Relaxed structures from a DFT study of the 180° domain wall on (11-20) in wurtzite GaN

They can include metastable forms and reference structures, such as a clean host or a free molecule. Learned potentials proposed many of the starting structures, and made any amorphous part.

The unit cell (GaN), relaxed in r2SCAN+rVV10:
{"group": "P6_3mc", "cell": {"a": 3.145, "c": 5.2}, "sites": [["Ga", "2b", "1/3", "2/3", 0.0629], ["N", "2b", "1/3", "2/3", 0.4371]]}

The unit cell (GaN), relaxed in LDA:
{"group": "P6_3mc", "cell": {"a": 3.121, "c": 5.166}, "sites": [["Ga", "2b", "1/3", "2/3", 0.0631], ["N", "2b", "1/3", "2/3", 0.4369]]}

The unit cell (GaN), relaxed in HSE06:
{"group": "P6_3mc", "cell": {"a": 3.153, "c": 5.203}, "sites": [["Ga", "2b", "1/3", "2/3", 0.0627], ["N", "2b", "1/3", "2/3", 0.4373]]}

The unit cell (GaN), relaxed in r2SCAN:
{"group": "P6_3mc", "cell": {"a": 3.152, "c": 5.209}, "sites": [["Ga", "2b", "1/3", "2/3", 0.0629], ["N", "2b", "1/3", "2/3", 0.4371]]}

The unit cell (GaN), relaxed in PBEsol:
{"group": "P6_3mc", "cell": {"a": 3.151, "c": 5.211}, "sites": [["Ga", "2b", "1/3", "2/3", 0.063], ["N", "2b", "1/3", "2/3", 0.437]]}
